Relaxed point defects in CuMg2GaSe4 (I-4)

Each is one defect in a periodic cell, named by the atoms that it adds and removes. Nearby atoms may have rearranged, and its site needn't be the most stable one. Unless it was free, the lattice is the bulk crystal's, which may come from another functional.

One Se vacancy (Cu6Ga6Mg12Se23, charge +2), relaxed in r2SCAN:
47
Lattice="2.8897 -8.6691 -5.7503 2.8897 8.6691 -5.7503 8.6691 -2.8897 5.7503" pbc="T T T"
Mg 5.744 -2.92 -8.743
Ga 9.014 -0.414 -8.214
Mg 5.351 3.269 -8.224
Se 4.183 -4.299 -7.22
Se 4.204 1.329 -7.185
Se 7.27 -1.534 -7.146
Mg 6.103 -5.407 -6.098
Cu 2.92 -2.812 -5.775
Cu 2.953 2.881 -5.806
Cu 8.634 -2.971 -5.715
Mg 5.792 0.001 -5.695
Mg 11.567 0.008 -5.672
Cu 8.63 2.893 -5.699
Mg 5.778 5.797 -5.693
Se 13.017 -4.172 -4.351
Se 4.348 -1.57 -4.309
Se 10.095 -1.584 -4.335
Se 7.249 1.535 -4.298
Se 4.374 4.174 -4.329
Se 7.212 -4.249 -4.212
Mg 8.709 -5.852 -2.875
Ga 5.754 -2.861 -2.85
Ga 11.506 -2.924 -2.916
Mg 2.885 0.017 -2.913
Ga 5.827 2.858 -2.887
Mg 8.677 -0.029 -2.835
Se 10.188 -10.014 -1.484
Se 10.223 -4.346 -1.455
Se 1.357 -1.467 -1.459
Se 10.28 1.447 -1.454
Se 7.068 -7.23 -1.38
Se 4.455 -4.317 -1.392
Se 7.085 -1.46 -1.405
Se 4.482 1.42 -1.44
Se 7.102 4.332 -1.444
Cu 11.166 5.496 -0.44
Mg 8.692 -2.885 -0.026
Cu 5.858 0.045 0.006
Mg 8.711 2.905 -0.044
Se 10.113 -7.031 1.385
Se 7.239 -4.445 1.39
Se 4.356 -1.274 1.419
Se 10.136 -1.313 1.388
Se 7.287 1.35 1.402
Ga 8.641 -5.755 2.838
Ga 8.707 -0.004 2.808
Mg 5.813 -2.921 2.853

One Se vacancy (Cu6Ga6Mg12Se23, charge -2), loosely relaxed in r2SCAN:
47
Lattice="2.8897 -8.6691 -5.7503 2.8897 8.6691 -5.7503 8.6691 -2.8897 5.7503" pbc="T T T"
Mg 5.86 -2.812 -8.613
Ga 8.299 0.43 -8.51
Se 4.214 -4.31 -7.307
Se 4.323 1.437 -7.235
Se 7.356 -1.527 -7.028
Mg 5.24 -6.168 -5.75
Cu 2.96 2.882 -5.789
Mg 5.781 -0.064 -5.719
Cu 8.582 -3.086 -5.624
Cu 3.217 -7.961 -5.547
Se 7.005 -4.478 -4.381
Se 13.182 -4.018 -4.373
Se 4.299 -1.602 -4.297
Se 10.128 -1.637 -4.305
Se 7.212 1.568 -4.295
Se 4.379 4.237 -4.332
Mg 3.252 -6.328 -3.272
Mg 8.628 -5.842 -2.889
Ga 5.737 -3.028 -2.909
Ga 11.622 -2.898 -2.857
Mg 2.873 0 -2.863
Mg 8.674 -0.023 -2.881
Ga 5.76 2.888 -2.842
Se 10.211 -10.063 -1.56
Se 4.4 -4.461 -1.501
Se 10.251 -4.358 -1.471
Se 7.067 -1.52 -1.482
Se 4.388 1.48 -1.413
Se 10.26 1.459 -1.44
Se 7.129 4.344 -1.437
Se 7.274 -7.21 -1.252
Se 1.291 -1.327 -1.33
Mg 2.944 -2.862 -0.056
Cu 11.529 -5.874 -0.012
Cu 5.837 -5.732 0.012
Mg 8.663 -2.923 -0.036
Cu 5.715 -0.064 -0.025
Mg 8.791 3.005 -0.004
Mg 8.785 -8.683 0.078
Se 7.251 1.375 1.301
Se 10.118 -1.327 1.368
Se 4.151 -1.187 1.442
Se 7.248 -4.406 1.486
Se 10.243 -7.192 1.562
Mg 5.661 -2.756 2.773
Ga 8.642 0.053 2.78
Ga 8.767 -5.749 2.904

One Se vacancy (Cu6Ga6Mg12Se23, charge +1, atomic moments summing to 0.5 μB), relaxed in r2SCAN:
47
Lattice="2.8897 -8.6691 -5.7503 2.8897 8.6691 -5.7503 8.6691 -2.8897 5.7503" pbc="T T T"
Mg 5.813 -2.894 -8.641
Mg 5.492 3.162 -8.325
Se 4.207 -4.332 -7.19
Se 7.361 -1.487 -7.168
Se 4.224 1.348 -7.166
Mg 6.034 -5.545 -6
Cu 2.946 2.884 -5.788
Cu 8.641 -2.971 -5.732
Cu 2.915 -2.864 -5.743
Mg 5.826 -0.065 -5.735
Mg 11.519 -0.004 -5.734
Cu 8.72 2.887 -5.698
Se 13.02 -4.218 -4.312
Se 4.351 -1.581 -4.301
Se 10.115 -1.606 -4.331
Se 7.243 1.54 -4.333
Se 4.369 4.192 -4.327
Se 7.219 -4.247 -4.238
Ga 5.703 -8.592 -2.886
Ga 11.531 -2.917 -2.892
Mg 2.891 0.01 -2.906
Mg 8.682 -0.023 -2.88
Ga 5.824 2.863 -2.905
Mg 8.702 -5.836 -2.837
Ga 5.77 -2.873 -2.846
Se 1.366 -1.479 -1.455
Se 10.267 1.433 -1.453
Se 10.224 -10.038 -1.447
Se 7.108 -7.21 -1.395
Se 4.484 -4.33 -1.388
Se 10.247 -4.343 -1.426
Se 7.115 -1.457 -1.423
Se 4.498 1.409 -1.449
Se 7.107 4.309 -1.436
Cu 11.2 5.478 -0.369
Mg 8.679 -2.898 -0.007
Cu 5.82 -0.023 0.025
Mg 8.703 2.88 -0.026
Mg 2.927 -2.865 0.059
Se 10.092 -7.079 1.398
Se 4.318 -1.264 1.432
Se 10.131 -1.319 1.402
Se 7.266 1.333 1.416
Se 7.224 -4.407 1.459
Ga 8.7 -0.001 2.826
Ga 8.643 -5.763 2.854
Mg 5.741 -2.838 2.882

One Se vacancy (Cu6Ga6Mg12Se23, charge -1, atomic moments summing to 0.6 μB), loosely relaxed in r2SCAN:
47
Lattice="2.8897 -8.6691 -5.7503 2.8897 8.6691 -5.7503 8.6691 -2.8897 5.7503" pbc="T T T"
Mg 5.829 -2.852 -8.587
Se 4.228 -4.348 -7.217
Se 4.284 1.463 -7.228
Se 7.362 -1.432 -7.145
Cu 2.934 2.883 -5.752
Mg 5.386 -6.11 -5.665
Cu 8.604 -2.969 -5.702
Mg 5.787 -0.026 -5.741
Cu 3.268 -8.102 -5.367
Se 7.053 -4.382 -4.417
Se 13.163 -4.047 -4.338
Se 4.315 -1.582 -4.321
Se 10.113 -1.59 -4.319
Se 7.207 1.579 -4.289
Se 4.368 4.225 -4.307
Mg 3.043 -6.112 -3.233
Ga 5.483 -8.457 -3.102
Mg 8.621 -5.808 -2.916
Ga 5.743 -2.992 -2.925
Ga 11.596 -2.873 -2.872
Mg 2.889 -0.012 -2.859
Mg 8.664 -0.006 -2.867
Ga 5.758 2.89 -2.824
Se 4.402 -4.477 -1.554
Se 7.118 -7.243 -1.453
Se 10.24 -4.343 -1.486
Se 7.079 -1.525 -1.482
Se 10.298 -10.069 -1.396
Se 4.399 1.454 -1.381
Se 10.254 1.464 -1.412
Se 7.125 4.332 -1.405
Se 1.329 -1.359 -1.306
Mg 2.958 -2.937 -0.054
Mg 8.658 -8.622 -0.005
Cu 5.82 -5.778 -0.02
Cu 11.533 -5.824 -0.026
Mg 8.667 -2.92 -0.024
Cu 5.763 -0.055 -0.023
Mg 8.768 2.977 0.034
Se 4.291 -1.326 1.414
Se 10.109 -1.342 1.406
Se 7.263 1.344 1.363
Se 10.135 -7.117 1.484
Se 7.243 -4.438 1.471
Ga 8.666 0.032 2.843
Ga 8.72 -5.736 2.938
Mg 5.769 -2.818 2.888

One Cu vacancy (Cu5Ga6Mg12Se24, charge -1), relaxed in r2SCAN:
47
Lattice="2.8897 -8.6691 -5.7503 2.8897 8.6691 -5.7503 8.6691 -2.8897 5.7503" pbc="T T T"
Mg 5.745 -2.853 -8.657
Se 4.224 -4.339 -7.195
Se 7.35 -1.435 -7.185
Se 4.211 1.432 -7.185
Cu 2.893 -2.903 -5.751
Cu 8.681 -2.889 -5.753
Mg 5.778 -0.002 -5.76
Mg 5.747 -5.805 -5.727
Se 4.346 -7.398 -4.341
Se 7.213 -4.219 -4.323
Se 13.01 -4.163 -4.339
Se 4.343 -1.563 -4.314
Se 10.125 -1.566 -4.31
Se 7.211 1.566 -4.319
Se 4.345 4.224 -4.322
Ga 5.774 -8.638 -2.891
Mg 2.932 -5.828 -2.909
Mg 8.67 -5.785 -2.872
Ga 5.776 -2.898 -2.874
Ga 11.579 -2.93 -2.892
Mg 2.845 -0.034 -2.853
Mg 8.677 0.003 -2.878
Ga 5.772 2.898 -2.875
Se 10.284 -10.119 -1.415
Se 7.116 -7.238 -1.416
Se 4.454 -4.333 -1.43
Se 10.227 -4.326 -1.421
Se 1.287 -1.453 -1.417
Se 7.101 -1.453 -1.434
Se 4.441 1.458 -1.442
Se 10.232 1.455 -1.437
Se 7.113 4.322 -1.434
Mg 8.699 -8.709 -0.031
Cu 5.793 -5.773 0.011
Mg 2.87 -2.865 -0.033
Mg 8.666 -2.888 0.01
Cu 5.76 0.002 0
Cu 11.557 -0.001 -0.002
Mg 8.704 2.918 0.03
Se 10.114 -7.132 1.428
Se 7.249 -4.461 1.444
Se 4.33 -1.337 1.441
Se 10.097 -1.319 1.436
Se 7.234 1.334 1.417
Ga 8.721 -5.782 2.89
Mg 5.82 -2.859 2.901
Ga 8.63 -0.011 2.896

One Mg vacancy (Cu6Ga6Mg11Se24, charge -2), relaxed in r2SCAN:
47
Lattice="2.8897 -8.6691 -5.7503 2.8897 8.6691 -5.7503 8.6691 -2.8897 5.7503" pbc="T T T"
Mg 5.779 -2.889 -8.634
Se 4.244 1.494 -7.263
Se 4.206 -4.331 -7.165
Se 7.339 -1.44 -7.19
Mg 5.729 0.058 -5.831
Cu 2.912 2.82 -5.793
Cu 2.97 -8.647 -5.699
Mg 5.705 -5.826 -5.671
Cu 8.661 -2.884 -5.748
Se 7.215 -4.221 -4.323
Se 12.98 -4.218 -4.315
Se 10.133 -1.567 -4.328
Se 4.374 -1.54 -4.331
Se 7.215 1.581 -4.344
Se 4.343 4.211 -4.336
Se 4.294 -7.313 -4.224
Ga 5.742 -8.646 -2.933
Mg 8.637 -5.785 -2.855
Mg 2.896 -0.023 -2.877
Mg 8.679 0.01 -2.903
Ga 5.775 2.887 -2.89
Ga 5.745 -2.928 -2.836
Ga 11.589 -2.846 -2.814
Se 4.427 -4.385 -1.538
Se 10.241 -10.108 -1.407
Se 7.113 -7.268 -1.418
Se 10.213 -4.329 -1.433
Se 1.332 -1.456 -1.425
Se 7.119 -1.437 -1.448
Se 4.434 1.474 -1.423
Se 10.227 1.464 -1.442
Se 7.103 4.322 -1.433
Cu 5.769 -5.694 -0.052
Mg 2.949 -2.961 -0.092
Mg 8.658 -2.89 -0.004
Cu 5.764 -0.009 -0.004
Mg 8.674 2.884 0.002
Mg 8.732 -8.608 0.074
Cu 11.485 -5.782 0.061
Se 7.231 -4.438 1.443
Se 4.316 -1.361 1.416
Se 10.099 -1.327 1.442
Se 7.225 1.321 1.442
Se 10.17 -7.14 1.523
Ga 8.73 -5.808 2.82
Mg 5.783 -2.875 2.878
Ga 8.67 -0.002 2.901

One Mg vacancy (Cu6Ga6Mg11Se24, charge -1, atomic moments summing to 0.8 μB), relaxed in r2SCAN:
47
Lattice="2.8897 -8.6691 -5.7503 2.8897 8.6691 -5.7503 8.6691 -2.8897 5.7503" pbc="T T T"
Mg 5.786 -2.891 -8.64
Se 4.259 1.518 -7.297
Se 4.209 -4.325 -7.169
Se 7.335 -1.44 -7.184
Cu 8.658 -2.887 -5.758
Mg 5.731 0.073 -5.825
Cu 2.973 -8.65 -5.705
Mg 5.711 -5.815 -5.67
Se 7.221 -4.218 -4.32
Se 12.982 -4.216 -4.315
Se 10.125 -1.578 -4.325
Se 4.376 -1.537 -4.331
Se 7.216 1.588 -4.339
Se 4.344 4.199 -4.34
Se 4.298 -7.328 -4.236
Ga 5.739 -8.657 -2.919
Mg 8.642 -5.787 -2.857
Mg 2.903 -0.015 -2.873
Mg 8.673 0.004 -2.902
Ga 5.771 2.888 -2.88
Ga 5.753 -2.925 -2.841
Ga 11.593 -2.845 -2.818
Se 4.416 -4.393 -1.561
Se 10.243 -10.11 -1.411
Se 7.106 -7.262 -1.413
Se 10.219 -4.328 -1.426
Se 1.337 -1.456 -1.417
Se 7.115 -1.441 -1.444
Se 4.436 1.473 -1.417
Se 10.227 1.456 -1.435
Se 7.102 4.322 -1.432
Cu 5.759 -5.693 -0.072
Mg 2.958 -2.964 -0.068
Cu 11.585 -0.085 -0.061
Mg 8.656 -2.888 0.006
Cu 5.764 -0.013 -0.013
Mg 8.665 2.882 0.015
Mg 8.73 -8.626 0.084
Cu 11.491 -5.78 0.054
Se 7.22 -4.448 1.441
Se 4.322 -1.349 1.422
Se 10.102 -1.324 1.442
Se 7.22 1.313 1.446
Se 10.164 -7.111 1.511
Ga 8.713 -5.805 2.844
Mg 5.777 -2.875 2.884
Ga 8.671 0.003 2.899

One Ga vacancy (Cu6Ga5Mg12Se24, charge -3), relaxed in r2SCAN:
47
Lattice="2.8897 -8.6691 -5.7503 2.8897 8.6691 -5.7503 8.6691 -2.8897 5.7503" pbc="T T T"
Cu 5.78 -0.003 -11.483
Mg 5.854 -2.971 -8.696
Ga 8.67 -0.049 -8.623
Mg 5.771 2.888 -8.558
Se 4.216 -4.349 -7.166
Se 7.347 -1.457 -7.177
Se 4.193 1.439 -7.129
Mg 5.828 -5.878 -5.805
Cu 8.79 -2.902 -5.773
Mg 11.548 -0.01 -5.756
Mg 5.88 0.045 -5.699
Cu 8.654 2.778 -5.743
Cu 2.898 3.021 -5.724
Mg 5.669 5.731 -5.687
Se 4.329 -7.334 -4.275
Se 7.196 -4.194 -4.349
Se 13.009 -4.224 -4.278
Se 4.336 -1.552 -4.33
Se 10.139 -1.532 -4.264
Se 7.198 1.582 -4.325
Se 4.359 4.201 -4.298
Mg 8.683 -5.776 -2.972
Mg 8.577 0.085 -2.959
Ga 5.764 -2.891 -2.878
Ga 11.59 -2.872 -2.863
Ga 11.522 2.91 -2.871
Mg 2.965 0.072 -2.799
Mg 8.587 5.693 -2.785
Se 7.154 -7.236 -1.496
Se 10.214 -4.33 -1.451
Se 1.323 -1.436 -1.463
Se 10.195 1.47 -1.466
Se 10.235 -10.105 -1.441
Se 4.457 -4.31 -1.407
Se 7.094 -1.452 -1.434
Se 4.461 1.471 -1.442
Se 7.09 4.294 -1.433
Mg 8.635 2.986 -0.06
Cu 11.552 -5.782 0.003
Mg 8.658 -2.872 -0.002
Cu 5.666 0.025 -0.015
Se 10.097 -7.116 1.449
Se 7.225 -4.449 1.405
Se 4.32 -1.368 1.45
Se 10.11 -1.326 1.422
Se 7.262 1.307 1.393
Ga 8.684 0.008 2.865

One Ga vacancy (Cu6Ga5Mg12Se24, charge -2, atomic moments summing to 0.8 μB), relaxed in r2SCAN:
47
Lattice="2.8897 -8.6691 -5.7503 2.8897 8.6691 -5.7503 8.6691 -2.8897 5.7503" pbc="T T T"
Cu 5.773 -0.003 -11.486
Mg 5.843 -2.976 -8.658
Ga 8.664 -0.041 -8.619
Mg 5.776 2.887 -8.579
Se 4.214 -4.357 -7.158
Se 7.349 -1.454 -7.166
Se 4.192 1.438 -7.143
Mg 5.83 -5.893 -5.809
Cu 8.788 -2.906 -5.779
Cu 8.655 2.788 -5.762
Mg 11.555 -0.012 -5.745
Mg 5.857 0.052 -5.69
Cu 2.885 3.014 -5.736
Mg 5.709 5.728 -5.694
Se 7.2 -4.212 -4.354
Se 4.333 -7.345 -4.28
Se 13.02 -4.224 -4.268
Se 4.335 -1.558 -4.335
Se 10.132 -1.545 -4.269
Se 7.22 1.603 -4.331
Se 4.334 4.193 -4.323
Mg 8.679 -5.777 -2.948
Ga 5.77 -2.891 -2.899
Ga 11.585 -2.886 -2.86
Mg 8.587 0.086 -2.931
Mg 2.951 0.052 -2.805
Mg 8.611 5.713 -2.787
Se 7.146 -7.243 -1.478
Se 4.471 1.47 -1.477
Se 7.083 4.303 -1.46
Se 10.239 -10.1 -1.435
Se 4.466 -4.311 -1.428
Se 10.215 -4.329 -1.444
Se 1.328 -1.443 -1.438
Se 7.089 -1.448 -1.445
Se 10.195 1.488 -1.442
Cu 11.549 -5.784 0
Mg 8.653 -2.876 -0.001
Cu 5.663 0.022 -0.036
Mg 8.62 3.008 -0.033
Se 7.23 -4.451 1.419
Se 4.32 -1.353 1.449
Se 10.101 -1.328 1.426
Se 7.251 1.31 1.397
Se 10.096 -7.11 1.452
Ga 8.653 -5.754 2.885
Ga 8.679 0.012 2.87

One interstitial Se atom (Cu6Ga6Mg12Se25, charge -2), loosely relaxed in r2SCAN:
49
Lattice="2.8897 -8.6691 -5.7503 2.8897 8.6691 -5.7503 8.6691 -2.8897 5.7503" pbc="T T T"
Mg 5.738 -2.882 -8.688
Ga 8.62 0.01 -8.591
Se 4.231 -4.369 -7.288
Se 7.247 -1.409 -7.176
Se 4.193 1.511 -7.231
Mg 5.738 -5.745 -5.766
Cu 8.641 -2.807 -5.739
Mg 5.715 0.109 -5.723
Mg 5.759 5.599 -5.635
Cu 2.973 2.257 -5.291
Se 12.933 -4.225 -4.389
Se 4.387 -1.608 -4.363
Se 4.311 -7.33 -4.323
Se 7.218 -4.211 -4.311
Se 10.105 -1.468 -4.297
Se 7.192 1.638 -4.292
Se 4.293 4.079 -4.252
Se 9.807 -7.167 -3.984
Mg 2.837 -5.693 -2.944
Ga 5.812 -2.875 -2.92
Ga 11.558 -2.868 -2.935
Ga 5.808 2.93 -2.775
Mg 8.733 0.171 -2.737
Mg 8.502 -5.605 -2.592
Mg 3.382 -0.365 -2.358
Se 10.171 2.086 -1.945
Se 10.275 -10.098 -1.502
Se 4.427 -4.31 -1.484
Se 7.007 -1.371 -1.503
Se 10.238 -4.132 -1.381
Se 7.114 4.398 -1.37
Se 6.963 -7.23 -1.309
Se 1.413 -1.581 -1.278
Se 4.6 1.54 -1.218
Cu 11.624 -5.733 -0.183
Mg 8.692 -8.672 -0.078
Mg 8.95 -2.351 0.03
Cu 5.74 -5.614 0.101
Mg 8.535 2.705 0.058
Cu 5.805 -0.012 0.202
Se 9.409 0.239 0.194
Se 7.376 -4.12 1.105
Se 10.16 -7.02 1.26
Se 4.264 -1.39 1.501
Se 10.463 -1.964 2.077
Ga 8.826 -5.434 2.562
Ga 8.789 -0.07 2.591
Mg 5.875 -2.967 2.866
Cu 8.662 -2.9 5.688

One interstitial Se atom (Cu6Ga6Mg12Se25, charge -1, atomic moments summing to 0.7 μB), loosely relaxed in r2SCAN:
49
Lattice="2.8897 -8.6691 -5.7503 2.8897 8.6691 -5.7503 8.6691 -2.8897 5.7503" pbc="T T T"
Mg 5.748 -2.887 -8.681
Ga 8.623 0.032 -8.63
Se 4.207 -4.329 -7.254
Se 7.298 -1.424 -7.208
Se 4.199 1.481 -7.181
Mg 5.723 -5.733 -5.76
Mg 5.784 0.061 -5.753
Cu 8.665 -2.82 -5.75
Mg 5.728 5.642 -5.682
Cu 3.042 2.169 -5.166
Se 12.963 -4.2 -4.368
Se 4.41 -1.604 -4.377
Se 4.289 -7.305 -4.323
Se 7.222 -4.196 -4.333
Se 10.126 -1.499 -4.307
Se 7.205 1.638 -4.321
Se 4.32 4.09 -4.252
Se 9.828 -7.146 -4.101
Mg 2.827 -5.691 -2.91
Ga 5.824 -2.874 -2.925
Ga 11.557 -2.875 -2.902
Mg 8.722 0.135 -2.845
Ga 5.859 2.948 -2.79
Mg 8.516 -5.611 -2.654
Mg 3.455 -0.333 -2.404
Se 10.196 1.917 -1.82
Se 10.241 -10.065 -1.489
Se 4.43 -4.283 -1.485
Se 7.038 -1.358 -1.509
Se 6.988 -7.222 -1.356
Se 10.222 -4.163 -1.377
Se 7.154 4.416 -1.394
Se 1.391 -1.51 -1.349
Se 4.596 1.589 -1.252
Mg 8.669 -8.647 -0.052
Cu 11.582 -5.728 -0.12
Cu 5.737 -5.644 0.038
Mg 8.86 -2.454 0.027
Mg 8.594 2.78 0.047
Cu 5.793 -0.001 0.124
Se 9.531 0.119 0.369
Se 7.303 -4.178 1.167
Se 10.122 -7.017 1.313
Se 4.248 -1.347 1.433
Se 10.359 -1.994 2.112
Ga 8.744 -5.482 2.616
Ga 8.679 0.034 2.701
Mg 5.827 -2.878 2.832
Cu 8.661 -2.876 5.686

One interstitial Mg atom (Cu6Ga6Mg13Se24, charge +2), relaxed in r2SCAN:
49
Lattice="2.8897 -8.6691 -5.7503 2.8897 8.6691 -5.7503 8.6691 -2.8897 5.7503" pbc="T T T"
Mg 6.039 -2.938 -8.619
Ga 8.684 -0.017 -8.623
Se 4.285 -4.423 -7.193
Se 4.245 1.466 -7.17
Se 7.395 -1.427 -7.146
Cu 2.917 -2.896 -5.758
Cu 8.696 -2.918 -5.763
Mg 5.799 0.001 -5.753
Cu 2.9 2.897 -5.758
Mg 5.839 -5.878 -5.668
Se 7.18 -4.167 -4.361
Se 10.137 -1.568 -4.382
Se 4.409 4.177 -4.383
Se 4.322 -7.387 -4.302
Se 12.994 -4.284 -4.274
Se 4.346 -1.553 -4.348
Se 7.234 1.56 -4.344
Mg 2.918 -5.751 -2.883
Mg 8.45 -5.745 -2.875
Ga 5.754 -2.865 -2.882
Ga 11.574 -2.718 -2.888
Mg 2.902 -0.032 -2.872
Mg 8.68 -0.008 -2.932
Ga 5.805 2.856 -2.911
Mg 8.65 5.748 -2.908
Mg 11.569 -5.8 -2.831
Se 7.118 -1.431 -1.466
Se 10.287 1.4 -1.498
Se 4.456 1.46 -1.457
Se 7.083 4.32 -1.46
Se 10.22 -10.177 -1.407
Se 7.076 -7.247 -1.411
Se 4.485 -4.317 -1.447
Se 10.194 -4.268 -1.449
Se 1.34 -1.486 -1.441
Mg 8.698 2.855 -0.218
Cu 5.741 -0.016 -0.071
Mg 8.69 -8.648 -0.027
Cu 5.766 -5.767 -0.009
Mg 2.947 -2.878 -0.019
Mg 8.567 -2.855 0.048
Cu 0.072 -0.025 -0.038
Se 10.133 -7.108 1.397
Se 7.229 -4.484 1.427
Se 10.141 -1.359 1.387
Se 4.361 -1.297 1.427
Se 7.266 1.339 1.48
Ga 8.702 -5.786 2.839
Ga 8.693 -0.207 2.882

One interstitial Mg atom (Cu6Ga6Mg13Se24, charge +1, atomic moments summing to 0.7 μB), loosely relaxed in r2SCAN:
49
Lattice="2.8897 -8.6691 -5.7503 2.8897 8.6691 -5.7503 8.6691 -2.8897 5.7503" pbc="T T T"
Mg 6.069 -2.926 -8.556
Se 4.248 1.479 -7.208
Se 4.454 -4.309 -7.075
Se 7.421 -1.361 -7.136
Cu 8.695 -2.886 -5.76
Mg 5.778 0.026 -5.755
Mg 5.886 -5.858 -5.659
Cu 2.977 -2.895 -5.732
Cu 2.963 8.551 -5.713
Se 4.373 4.19 -4.403
Se 4.356 -7.392 -4.316
Se 7.187 -4.125 -4.34
Se 10.125 -1.567 -4.331
Se 4.355 -1.517 -4.308
Se 7.232 1.565 -4.34
Se 12.98 -4.347 -4.227
Ga 5.835 -8.658 -2.875
Mg 2.933 -5.755 -2.919
Mg 8.47 -5.708 -2.909
Ga 5.757 -2.85 -2.873
Ga 11.582 -2.778 -2.884
Mg 2.861 -0.02 -2.888
Mg 8.663 -0.002 -2.895
Ga 5.768 2.868 -2.938
Mg 11.566 -6.011 -2.836
Se 4.487 -4.33 -1.451
Se 10.244 -4.329 -1.459
Se 10.246 1.439 -1.474
Se 4.426 1.462 -1.502
Se 7.03 4.379 -1.533
Se 7.128 -7.235 -1.411
Se 1.348 -1.508 -1.439
Se 7.12 -1.446 -1.435
Se 10.175 -10.323 -1.301
Mg 8.628 2.948 -0.241
Cu 5.719 0.003 -0.101
Mg 8.699 -8.704 -0.021
Cu 5.787 -5.779 -0.01
Mg 2.951 -2.891 -0.015
Mg 8.621 -2.902 0.018
Cu 11.541 -0.007 -0.032
Se 10.158 -1.418 1.343
Se 7.09 1.545 1.293
Se 10.131 -7.108 1.384
Se 7.242 -4.486 1.422
Se 4.366 -1.294 1.412
Ga 8.696 -5.803 2.846
Mg 5.773 -2.909 2.833
Ga 8.63 -0.229 2.896

One interstitial Ga atom (Cu6Ga7Mg12Se24, charge +3), relaxed in r2SCAN:
49
Lattice="2.8897 -8.6691 -5.7503 2.8897 8.6691 -5.7503 8.6691 -2.8897 5.7503" pbc="T T T"
Mg 6.089 -2.965 -8.582
Ga 8.692 -0.02 -8.605
Se 4.292 -4.461 -7.228
Se 7.414 -1.427 -7.124
Se 4.259 1.502 -7.143
Cu 8.708 -2.933 -5.77
Mg 5.805 0 -5.749
Cu 2.91 2.926 -5.737
Mg 5.847 -5.923 -5.59
Se 7.173 -4.157 -4.377
Se 4.323 -1.569 -4.396
Se 10.136 -1.558 -4.407
Se 4.431 4.182 -4.373
Se 4.289 -7.402 -4.257
Se 7.23 1.563 -4.346
Se 12.949 -4.35 -4.151
Mg 8.692 0.015 -2.952
Mg 2.904 -5.707 -2.877
Ga 5.733 -2.866 -2.913
Ga 11.578 -2.614 -2.878
Mg 2.897 -0.055 -2.897
Ga 5.814 2.85 -2.908
Mg 8.635 5.7 -2.879
Ga 11.569 -5.788 -2.753
Mg 8.415 -5.702 -2.849
Se 4.495 -4.306 -1.451
Se 10.186 -4.212 -1.495
Se 7.123 -1.43 -1.508
Se 10.308 1.395 -1.51
Se 4.405 1.48 -1.478
Se 10.196 -10.197 -1.389
Se 7.068 -7.233 -1.406
Se 1.361 -1.514 -1.444
Se 7.087 4.28 -1.424
Cu 11.581 -5.771 -0.158
Cu 5.562 -0.163 -0.235
Cu 0.207 0.073 -0.152
Mg 8.728 2.831 -0.206
Mg 8.687 -8.621 -0.028
Cu 5.754 -5.764 -0.011
Mg 2.976 -2.878 -0.001
Mg 8.492 -2.828 0.093
Se 10.158 -7.077 1.349
Se 7.215 -4.501 1.438
Se 10.144 -1.37 1.361
Se 4.386 -1.302 1.463
Se 7.33 1.404 1.609
Ga 8.717 -5.791 2.821
Ga 8.709 -0.292 2.897

One interstitial Ga atom (Cu6Ga7Mg12Se24, charge +1), loosely relaxed in r2SCAN:
49
Lattice="2.8897 -8.6691 -5.7503 2.8897 8.6691 -5.7503 8.6691 -2.8897 5.7503" pbc="T T T"
Cu 5.788 -0.008 -11.474
Mg 5.8 -2.764 -8.507
Se 4.301 1.396 -7.236
Se 4.176 -4.364 -7.128
Se 7.391 -1.383 -7.134
Cu 3.001 2.751 -5.847
Mg 5.788 -5.787 -5.73
Cu 2.899 -2.867 -5.734
Cu 8.661 -2.886 -5.719
Mg 5.804 0.01 -5.705
Mg 11.517 0.017 -5.733
Se 4.353 -7.351 -4.329
Se 7.208 -4.204 -4.32
Se 12.974 -4.154 -4.306
Se 4.352 -1.561 -4.317
Se 10.104 -1.556 -4.307
Se 7.246 1.583 -4.312
Se 4.399 4.199 -4.299
Ga 5.793 -8.639 -2.876
Mg 2.926 -5.754 -2.916
Mg 8.655 -5.746 -2.867
Ga 5.775 -2.894 -2.874
Ga 11.536 -2.86 -2.879
Mg 8.635 -0.03 -2.883
Mg 2.923 -0.032 -2.843
Ga 5.817 2.846 -2.85
Se 10.244 1.455 -1.498
Se 7.065 4.374 -1.456
Se 10.168 -10.164 -1.379
Se 7.11 -7.209 -1.435
Se 4.457 -4.323 -1.433
Se 10.25 -4.317 -1.436
Se 1.311 -1.449 -1.434
Se 7.08 -1.45 -1.426
Se 4.453 1.463 -1.429
Mg 8.637 -2.919 -0.055
Cu 5.791 -5.766 -0.01
Mg 2.893 -2.875 -0.033
Cu 5.743 -0.011 -0.01
Mg 8.585 2.98 -0.03
Ga 10.309 1.324 1.294
Se 10.114 -7.094 1.405
Se 7.232 -4.449 1.421
Se 4.296 -1.318 1.426
Se 7.161 1.311 1.433
Se 10.061 -1.392 1.468
Ga 8.703 -5.752 2.823
Mg 5.754 -2.889 2.827
Ga 8.528 -0.034 2.977
